Relaxed structures from a DFT study of Al on Si's site next to B on Si's site in Si (Fd-3m)

They can include metastable forms, forms that only their symmetry keeps from distorting, and reference structures, such as a clean host or a free molecule. Many lattices were held, and may come from another functional. Learned potentials proposed many of the starting structures, and made any amorphous part.

A supercell with the defect (1 Al, 1 B and 214 Si atoms, charge -1, net moment 1 μB), relaxed in r2SCAN:
216
Lattice="16.3327 0 0 0 0 16.3327 0 -16.3327 0" pbc="T T T"
Si 0.681 -15.656 0.681
Si 6.128 -15.654 0.686
Si 11.573 -15.655 0.678
Si 3.402 -12.931 0.684
Si 8.849 -12.931 0.679
Si 14.296 -12.934 0.678
Si 0.683 -10.206 0.683
Si 6.124 -10.207 0.681
Si 11.571 -10.21 0.678
Si 3.4 -7.482 0.68
Si 8.847 -7.485 0.679
Si 14.293 -7.49 0.682
Si 0.679 -4.761 0.678
Si 6.121 -4.76 0.68
Si 11.57 -4.762 0.679
Si 3.399 -2.041 0.681
Si 8.844 -2.041 0.683
Si 14.293 -2.042 0.677
Si 4.762 -14.293 2.047
Si 10.209 -14.293 2.04
Si 15.654 -14.295 2.046
Si 7.484 -11.57 2.043
Si 12.932 -11.57 2.039
Si 4.759 -8.845 2.043
Si 10.208 -8.847 2.041
Si 15.651 -8.841 2.046
Si 2.037 -6.12 2.045
Si 7.483 -6.122 2.042
Si 12.931 -6.123 2.041
Si 4.759 -3.4 2.045
Si 10.214 -3.402 2.047
Si 15.652 -3.401 2.044
Si 2.04 -0.682 2.048
Si 7.48 -0.683 2.048
Si 12.933 -0.683 2.043
Si 2.039 -11.576 2.052
Si 3.399 -15.654 3.412
Si 8.841 -15.653 3.401
Si 14.292 -15.656 3.407
Si 0.683 -12.948 3.421
Si 6.122 -12.931 3.406
Si 11.569 -12.931 3.401
Si 3.4 -10.208 3.408
Si 8.846 -10.208 3.403
Si 14.293 -10.205 3.399
Si 0.677 -7.474 3.415
Si 6.121 -7.484 3.404
Si 11.569 -7.486 3.402
Si 3.396 -4.76 3.408
Si 8.846 -4.762 3.405
Si 14.29 -4.762 3.406
Si 0.676 -2.041 3.412
Si 6.112 -2.04 3.414
Si 11.583 -2.046 3.417
Si 2.033 -14.324 4.798
Si 7.482 -14.293 4.768
Si 12.929 -14.29 4.763
Si 4.758 -11.573 4.771
Si 10.207 -11.569 4.766
Si 15.652 -11.564 4.757
Si 2.037 -8.843 4.769
Si 7.482 -8.846 4.767
Si 12.932 -8.845 4.765
Si 4.757 -6.12 4.768
Si 10.21 -6.121 4.766
Si 15.651 -6.103 4.784
Si 2.035 -3.399 4.782
Si 7.481 -3.401 4.767
Si 12.959 -3.396 4.793
Si 4.744 -0.684 4.784
Si 10.201 -0.681 4.755
Si 15.648 -0.68 4.78
Si 6.117 -15.654 6.13
Si 11.558 -15.659 6.111
Si 3.398 -12.941 6.133
Si 8.844 -12.931 6.128
Si 14.298 -12.923 6.112
Si 0.679 -10.211 6.129
Si 6.119 -10.208 6.128
Si 11.57 -10.209 6.126
Si 3.394 -7.478 6.13
Si 8.846 -7.484 6.126
Si 14.291 -7.481 6.128
Si 6.117 -4.759 6.129
Si 11.576 -4.761 6.128
Si 8.846 -2.042 6.127
Si 0.687 -15.705 6.179
Si 0.661 -4.726 6.161
Si 14.336 -2.051 6.176
Si 3.368 -2.025 6.159
Si 4.731 -14.325 7.498
Si 10.21 -14.294 7.485
Si 15.637 -14.293 7.473
Si 2.036 -11.577 7.493
Si 7.476 -11.575 7.49
Si 12.934 -11.573 7.484
Si 4.756 -8.842 7.489
Si 10.214 -8.839 7.487
Si 15.653 -8.843 7.488
Si 2.033 -6.104 7.492
Si 7.481 -6.12 7.488
Si 12.96 -6.093 7.492
Si 4.745 -3.397 7.491
Si 10.213 -3.399 7.489
Si 7.482 -0.682 7.488
Si 12.926 -0.664 7.47
Si 15.798 -3.255 7.63
Si 1.9 -0.837 7.628
B 0.796 -2.155 8.729
Si 3.348 -15.706 8.841
Si 8.849 -15.655 8.848
Si 14.32 -15.686 8.816
Si 0.681 -12.951 8.849
Si 6.108 -12.948 8.847
Si 11.581 -12.943 8.849
Si 3.398 -10.209 8.848
Si 8.845 -10.206 8.845
Si 14.294 -10.212 8.847
Si 6.111 -7.473 8.848
Si 11.585 -7.47 8.843
Si 8.847 -4.762 8.847
Si 14.337 -4.708 8.838
Si 11.585 -2.042 8.847
Si 0.675 -7.476 8.85
Si 3.365 -4.725 8.864
Si 6.116 -2.039 8.85
Al 15.836 -0.868 10.024
Si 1.896 -3.253 10.059
Si 2.054 -14.295 10.225
Si 7.485 -14.294 10.208
Si 12.959 -14.32 10.187
Si 4.769 -11.563 10.208
Si 10.213 -11.572 10.204
Si 15.658 -11.577 10.204
Si 2.039 -8.841 10.207
Si 7.48 -8.84 10.208
Si 12.934 -8.844 10.205
Si 4.743 -6.101 10.207
Si 10.204 -6.131 10.208
Si 15.649 -6.106 10.208
Si 7.483 -3.399 10.206
Si 12.929 -3.413 10.225
Si 4.75 -0.677 10.212
Si 10.216 -0.683 10.204
Si 0.711 -15.686 11.542
Si 0.687 -4.707 11.519
Si 14.319 -2.062 11.541
Si 3.351 -2.046 11.521
Si 6.122 -15.653 11.569
Si 11.589 -15.661 11.561
Si 14.304 -12.952 11.56
Si 3.414 -12.923 11.562
Si 8.852 -12.934 11.567
Si 0.681 -10.21 11.567
Si 6.127 -10.204 11.566
Si 11.575 -10.212 11.565
Si 3.398 -7.478 11.568
Si 8.845 -7.489 11.567
Si 14.294 -7.481 11.564
Si 6.119 -4.759 11.568
Si 11.561 -4.773 11.562
Si 8.85 -2.041 11.567
Si 4.764 -14.289 12.932
Si 10.219 -14.299 12.923
Si 15.677 -14.319 12.905
Si 2.044 -11.571 12.927
Si 7.488 -11.569 12.928
Si 12.942 -11.579 12.92
Si 4.762 -8.842 12.927
Si 10.211 -8.849 12.927
Si 15.654 -8.843 12.925
Si 2.033 -6.089 12.898
Si 7.485 -6.121 12.928
Si 12.931 -6.123 12.928
Si 4.734 -3.391 12.899
Si 10.212 -3.403 12.927
Si 15.635 -3.413 12.93
Si 2.058 -0.663 12.934
Si 7.486 -0.68 12.928
Si 12.955 -0.702 12.907
Si 3.417 -15.659 14.303
Si 8.852 -15.654 14.289
Si 14.301 -15.661 14.273
Si 0.682 -12.942 14.282
Si 6.127 -12.93 14.291
Si 11.577 -12.935 14.286
Si 3.402 -10.206 14.29
Si 8.85 -10.209 14.289
Si 14.297 -10.211 14.286
Si 0.683 -7.468 14.273
Si 6.123 -7.483 14.29
Si 11.571 -7.486 14.288
Si 3.398 -4.757 14.282
Si 8.847 -4.761 14.289
Si 14.298 -4.774 14.298
Si 0.681 -2.04 14.273
Si 6.111 -2.042 14.276
Si 11.578 -2.037 14.282
Si 12.94 -14.299 15.644
Si 10.212 -11.572 15.649
Si 15.658 -11.572 15.649
Si 2.039 -8.837 15.644
Si 12.933 -8.849 15.649
Si 4.759 -6.118 15.648
Si 10.209 -6.123 15.65
Si 2.037 -3.396 15.645
Si 7.479 -3.399 15.645
Si 12.933 -3.404 15.647
Si 15.658 -0.683 15.646
Si 2.045 -14.294 15.653
Si 7.488 -14.293 15.652
Si 4.762 -11.568 15.653
Si 7.485 -8.846 15.651
Si 15.652 -6.131 15.656
Si 4.772 -0.681 15.66
Si 10.211 -0.685 15.651

A supercell with the defect (1 Al, 1 B and 62 Si atoms, charge -1, net moment 1 μB), relaxed in r2SCAN:
64
Lattice="10.8884 0 0 0 0 10.8885 0 -10.8885 0" pbc="T T T"
Si 6.137 -4.717 0.636
Si 8.808 -2.047 0.641
Si 0.691 -10.213 0.678
Si 6.155 -10.241 0.664
Si 3.413 -7.496 0.671
Si 8.854 -7.48 0.673
Si 0.681 -4.767 0.67
Si 3.427 -2.046 0.654
Si 4.779 -8.864 2.026
Si 10.208 -8.847 2.041
Si 2.047 -6.126 2.036
Si 7.481 -6.104 2.019
Si 4.751 -3.404 2.033
Si 10.195 -3.398 2.02
Si 2.059 -0.697 2.025
Si 7.503 -0.665 2.052
Si 3.406 -10.213 3.394
Si 8.859 -10.214 3.419
Si 0.684 -7.487 3.399
Si 6.13 -7.489 3.404
Si 3.413 -4.768 3.401
Si 8.846 -4.761 3.398
Si 0.683 -2.04 3.402
Si 6.123 -2.042 3.395
Si 7.477 -8.87 4.79
Si 2.041 -8.848 4.763
Si 4.76 -6.11 4.772
Si 10.204 -6.124 4.766
Si 2.064 -3.4 4.776
Si 7.481 -3.399 4.772
Si 4.764 -0.68 4.769
Si 10.197 -0.692 4.777
Si 0.665 -10.213 6.116
Si 3.409 -7.48 6.115
Si 8.841 -7.49 6.131
Si 0.684 -4.761 6.125
Si 6.128 -10.259 6.176
Si 6.113 -4.738 6.152
Si 3.443 -2.05 6.165
Si 8.815 -2.031 6.155
Si 10.182 -8.87 7.498
Si 4.747 -8.847 7.478
Si 2.063 -6.104 7.489
Si 7.475 -6.118 7.496
Si 10.199 -3.398 7.49
Si 2.033 -0.665 7.469
Si 4.907 -3.261 7.618
Si 7.345 -0.839 7.626
B 6.238 -2.163 8.733
Si 8.795 -10.26 8.845
Si 3.422 -10.24 8.816
Si 0.681 -7.488 8.843
Si 3.446 -4.718 8.834
Si 0.688 -2.042 8.849
Si 6.119 -7.5 8.853
Si 8.818 -4.737 8.857
Al 4.947 -0.857 10.025
Si 7.354 -3.259 10.064
Si 2.06 -8.864 10.193
Si 7.492 -8.85 10.225
Si 4.766 -6.112 10.204
Si 10.198 -6.109 10.21
Si 2.049 -3.406 10.22
Si 10.204 -0.678 10.208

A supercell with the defect (1 Al, 1 B and 62 Si atoms, charge -1, net moment 1 μB), relaxed in HSE06:
64
Lattice="10.8884 0 0 0 0 10.8885 0 -10.8885 0" pbc="T T T"
Si 6.135 -4.718 0.638
Si 8.808 -2.045 0.644
Si 0.691 -10.214 0.678
Si 6.163 -10.24 0.664
Si 3.412 -7.498 0.671
Si 8.854 -7.48 0.675
Si 0.679 -4.769 0.673
Si 3.423 -2.055 0.659
Si 4.78 -8.866 2.023
Si 10.211 -8.848 2.04
Si 2.047 -6.127 2.035
Si 7.482 -6.104 2.019
Si 4.751 -3.408 2.037
Si 10.195 -3.398 2.021
Si 2.059 -0.697 2.025
Si 7.506 -0.666 2.054
Si 3.406 -10.214 3.394
Si 8.859 -10.213 3.42
Si 0.683 -7.487 3.4
Si 6.129 -7.489 3.403
Si 3.41 -4.77 3.403
Si 8.845 -4.76 3.4
Si 0.681 -2.04 3.404
Si 6.121 -2.042 3.396
Si 7.478 -8.868 4.788
Si 2.043 -8.848 4.76
Si 4.761 -6.11 4.772
Si 10.205 -6.124 4.766
Si 2.063 -3.4 4.776
Si 7.481 -3.397 4.772
Si 4.764 -0.679 4.768
Si 10.198 -0.691 4.777
Si 0.665 -10.211 6.115
Si 3.407 -7.479 6.116
Si 8.84 -7.489 6.132
Si 0.682 -4.761 6.126
Si 6.127 -10.257 6.174
Si 6.114 -4.737 6.153
Si 3.44 -2.048 6.164
Si 8.815 -2.031 6.156
Si 10.183 -8.869 7.496
Si 4.75 -8.845 7.474
Si 2.063 -6.104 7.487
Si 7.475 -6.117 7.496
Si 10.199 -3.397 7.49
Si 2.031 -0.665 7.466
Si 4.901 -3.261 7.617
Si 7.349 -0.832 7.622
B 6.252 -2.174 8.719
Si 8.797 -10.258 8.846
Si 3.422 -10.239 8.809
Si 0.68 -7.488 8.843
Si 3.443 -4.72 8.836
Si 0.688 -2.042 8.849
Si 6.118 -7.499 8.854
Si 8.817 -4.736 8.857
Al 4.937 -0.852 10.035
Si 7.355 -3.258 10.07
Si 2.061 -8.866 10.192
Si 7.496 -8.847 10.223
Si 4.766 -6.114 10.204
Si 10.198 -6.109 10.21
Si 2.046 -3.409 10.22
Si 10.205 -0.679 10.208

A supercell with the defect (1 Al, 1 B and 62 Si atoms, charge -1, net moment 1 μB), relaxed in PBEsol:
64
Lattice="10.8884 0 0 0 0 10.8885 0 -10.8885 0" pbc="T T T"
Si 6.142 -4.71 0.631
Si 3.436 -2.028 0.644
Si 8.801 -2.049 0.636
Si 0.689 -10.211 0.679
Si 6.143 -10.248 0.66
Si 3.413 -7.495 0.671
Si 8.854 -7.478 0.672
Si 0.684 -4.765 0.667
Si 4.779 -8.864 2.026
Si 10.205 -8.846 2.043
Si 2.046 -6.123 2.036
Si 7.479 -6.101 2.018
Si 4.749 -3.397 2.027
Si 10.193 -3.395 2.017
Si 2.06 -0.695 2.025
Si 7.501 -0.662 2.052
Si 3.406 -10.212 3.396
Si 8.859 -10.216 3.421
Si 0.684 -7.486 3.398
Si 6.131 -7.492 3.402
Si 3.417 -4.765 3.397
Si 8.847 -4.76 3.397
Si 0.685 -2.042 3.399
Si 6.123 -2.043 3.394
Si 7.473 -8.874 4.795
Si 2.04 -8.847 4.766
Si 4.762 -6.111 4.768
Si 10.203 -6.124 4.768
Si 2.067 -3.399 4.777
Si 7.48 -3.398 4.775
Si 4.762 -0.679 4.772
Si 10.198 -0.696 4.777
Si 0.663 -10.214 6.116
Si 3.41 -7.478 6.115
Si 8.84 -7.492 6.133
Si 0.684 -4.761 6.124
Si 6.129 -10.264 6.184
Si 6.109 -4.741 6.151
Si 3.446 -2.054 6.171
Si 8.812 -2.025 6.158
Si 10.178 -8.873 7.502
Si 4.742 -8.849 7.482
Si 2.064 -6.102 7.491
Si 7.474 -6.118 7.498
Si 10.196 -3.397 7.491
Si 2.034 -0.662 7.472
Si 4.92 -3.26 7.618
Si 7.335 -0.851 7.637
B 6.233 -2.168 8.737
Si 8.787 -10.265 8.844
Si 3.426 -10.246 8.829
Si 0.682 -7.491 8.843
Si 3.45 -4.713 8.828
Si 0.689 -2.043 8.848
Si 6.117 -7.502 8.855
Si 8.819 -4.739 8.862
Al 4.973 -0.873 9.999
Si 7.354 -3.256 10.05
Si 2.06 -8.864 10.194
Si 7.487 -8.851 10.231
Si 4.765 -6.108 10.205
Si 10.201 -6.11 10.209
Si 2.054 -3.4 10.221
Si 10.202 -0.677 10.21

A supercell with the defect (1 Al, 1 B and 62 Si atoms, charge -1, net moment 1 μB), relaxed in RPBE:
64
Lattice="10.8884 0 0 0 0 10.8885 0 -10.8885 0" pbc="T T T"
Si 6.141 -4.713 0.633
Si 3.435 -2.033 0.646
Si 8.804 -2.049 0.638
Si 0.69 -10.212 0.678
Si 6.145 -10.247 0.66
Si 3.413 -7.496 0.671
Si 8.854 -7.479 0.672
Si 0.683 -4.766 0.669
Si 4.78 -8.865 2.025
Si 10.207 -8.846 2.042
Si 2.047 -6.124 2.036
Si 7.479 -6.102 2.019
Si 4.75 -3.399 2.029
Si 10.194 -3.396 2.018
Si 2.06 -0.696 2.024
Si 7.501 -0.663 2.052
Si 3.406 -10.212 3.394
Si 8.859 -10.214 3.42
Si 0.684 -7.486 3.398
Si 6.131 -7.491 3.402
Si 3.415 -4.766 3.398
Si 8.846 -4.76 3.398
Si 0.684 -2.041 3.4
Si 6.123 -2.043 3.394
Si 7.474 -8.872 4.793
Si 2.04 -8.847 4.764
Si 4.761 -6.111 4.77
Si 10.203 -6.124 4.768
Si 2.066 -3.399 4.777
Si 7.48 -3.398 4.775
Si 4.763 -0.68 4.771
Si 10.198 -0.694 4.777
Si 0.665 -10.213 6.116
Si 3.409 -7.479 6.115
Si 8.84 -7.49 6.132
Si 0.684 -4.761 6.125
Si 6.13 -10.262 6.181
Si 6.11 -4.739 6.152
Si 3.445 -2.053 6.169
Si 8.813 -2.026 6.157
Si 10.179 -8.871 7.501
Si 4.744 -8.849 7.481
Si 2.063 -6.103 7.491
Si 7.474 -6.118 7.498
Si 10.197 -3.397 7.49
Si 2.034 -0.663 7.472
Si 4.914 -3.26 7.618
Si 7.339 -0.845 7.633
B 6.235 -2.166 8.735
Si 8.79 -10.262 8.844
Si 3.426 -10.245 8.826
Si 0.682 -7.49 8.843
Si 3.448 -4.714 8.83
Si 0.689 -2.043 8.848
Si 6.117 -7.501 8.854
Si 8.819 -4.737 8.861
Al 4.966 -0.869 10.007
Si 7.354 -3.257 10.057
Si 2.061 -8.865 10.193
Si 7.488 -8.851 10.229
Si 4.766 -6.11 10.205
Si 10.2 -6.11 10.209
Si 2.052 -3.402 10.221
Si 10.202 -0.678 10.209
